Relaxed point defects in Sn9Ni8K14O32 (P1)

Each is one defect in a periodic cell, named by the atoms that it adds and removes. Nearby atoms may have rearranged, and its site needn't be the most stable one. Unless it was free, the lattice is the bulk crystal's, which may come from another functional.

One Sn vacancy (K28Ni16O64Sn17), relaxed in r2SCAN+U:
125
Lattice="-5.3188 -3.7202 9.4269 -2.2641 2.0628 18.8813 -21.2844 1.9985 18.8064" pbc="T T T"
O -4.205 -1.472 6.129
O -4.235 0.554 7.993
Ni -2.113 0.869 8.247
Sn -4.312 -1.54 8.29
K -6.824 0.829 8.258
O -4.163 -1.479 10.381
O -1.996 0.874 10.412
O -9.538 -0.952 10.852
Sn -7.431 -0.769 10.902
K -4.856 -0.929 12.825
O -9.618 1.185 12.791
K -12.427 1.364 12.815
K -6.838 -3.331 12.937
Ni -9.67 -0.927 13.032
O -7.53 -0.635 12.985
O -9.621 -3.104 13.19
O -9.59 -1.012 15.122
O -7.515 1.416 15.13
K -12.253 -0.675 15.236
Sn -9.534 -3.081 15.313
K -10.23 1.583 15.318
Ni -7.529 -0.765 15.42
O -7.492 -2.837 15.507
O -14.858 -0.411 15.524
O -5.399 -0.447 15.56
O -14.932 1.6 17.414
O -7.46 -0.751 17.493
O -5.44 1.572 17.461
Sn -14.944 -0.525 17.64
Sn -5.42 -0.556 17.7
K -17.611 1.798 17.707
K -8.099 1.804 17.708
Ni -3.273 1.93 17.721
K -10.123 -0.585 17.771
O -14.851 -2.565 17.881
O -12.831 -0.279 17.887
O -12.808 1.896 19.737
O -5.444 -0.515 19.837
O -14.877 -0.406 19.77
O -3.344 1.84 19.849
Ni -15.012 -2.522 20.023
K -17.723 -0.405 20.014
Sn -12.776 -0.122 19.998
Ni -20.286 2.066 20.005
Ni -10.754 2.138 19.999
K -5.914 2.135 20.026
K -8.249 -0.396 20.06
O -12.867 -2.357 20.333
O -20.291 -0.045 20.277
O -10.782 0.038 20.275
O -12.921 -0.189 22.121
O -20.195 2.135 22.158
O -10.706 2.222 22.156
K -8.185 -2.303 22.345
K -15.563 0.015 22.327
Ni -20.277 0.023 22.392
K -6.059 0.024 22.438
Ni -10.708 0.097 22.393
Sn -18.177 2.336 22.376
Sn -8.68 2.391 22.394
Sn -12.909 -2.236 22.488
O -20.366 -2.097 22.645
O -8.635 0.346 22.608
O -10.841 -2.08 22.677
O -18.167 0.259 22.733
O -10.732 0.011 24.547
O -18.094 2.256 24.529
O -8.589 2.495 24.516
O -20.273 0.018 24.554
Sn -20.256 -2.028 24.733
Ni -18.153 0.241 24.696
K -13.306 0.381 24.724
Sn -15.96 2.659 24.732
Sn -10.678 -2.039 24.777
K -22.866 0.315 24.766
Ni -8.635 0.26 24.756
K -20.783 2.601 24.761
O -18.177 -1.735 24.856
O -15.915 0.527 24.917
O -8.652 -1.88 24.958
O -18.065 0.238 26.623
O -8.579 0.286 26.84
O -16.011 2.54 26.811
Sn -16.012 0.454 27.035
K -11.179 0.559 27.05
Ni -18.095 -1.817 27.063
Ni -13.891 2.922 27.085
K -20.631 0.592 27.179
O -25.536 -1.605 27.315
O -16.016 -1.591 27.259
O -23.432 0.707 27.336
O -13.881 0.71 27.321
K -18.497 2.647 27.639
O -15.981 0.521 29.097
O -13.93 2.862 29.216
K -20.63 -1.359 29.443
Sn -23.416 0.79 29.44
Sn -13.945 0.842 29.424
Ni -21.411 3.134 29.49
O -23.321 -1.344 29.717
O -13.85 -1.254 29.704
O -21.392 1.169 29.719
K -16.87 1.207 31.331
O -14.008 0.806 31.545
O -23.516 0.726 31.577
K -18.668 -1.113 31.695
O -21.456 3.198 31.672
Ni -21.387 1.106 31.862
Sn -19.402 3.387 31.884
O -21.411 -1.123 32.053
O -19.356 1.371 32.117
O -21.438 0.972 34.008
O -19.308 3.499 34.002
K -16.626 -1 34.125
K -24.022 1.224 34.23
Ni -19.324 1.287 34.197
K -22.021 3.591 34.229
O -19.252 -0.815 34.348
O -19.237 1.308 36.332
K -21.91 1.413 36.636
O -26.617 -0.588 36.719
O -24.623 1.677 36.794
Sn -24.57 1.819 38.908
O -24.819 -0.278 39.208
O -24.697 1.793 41.028
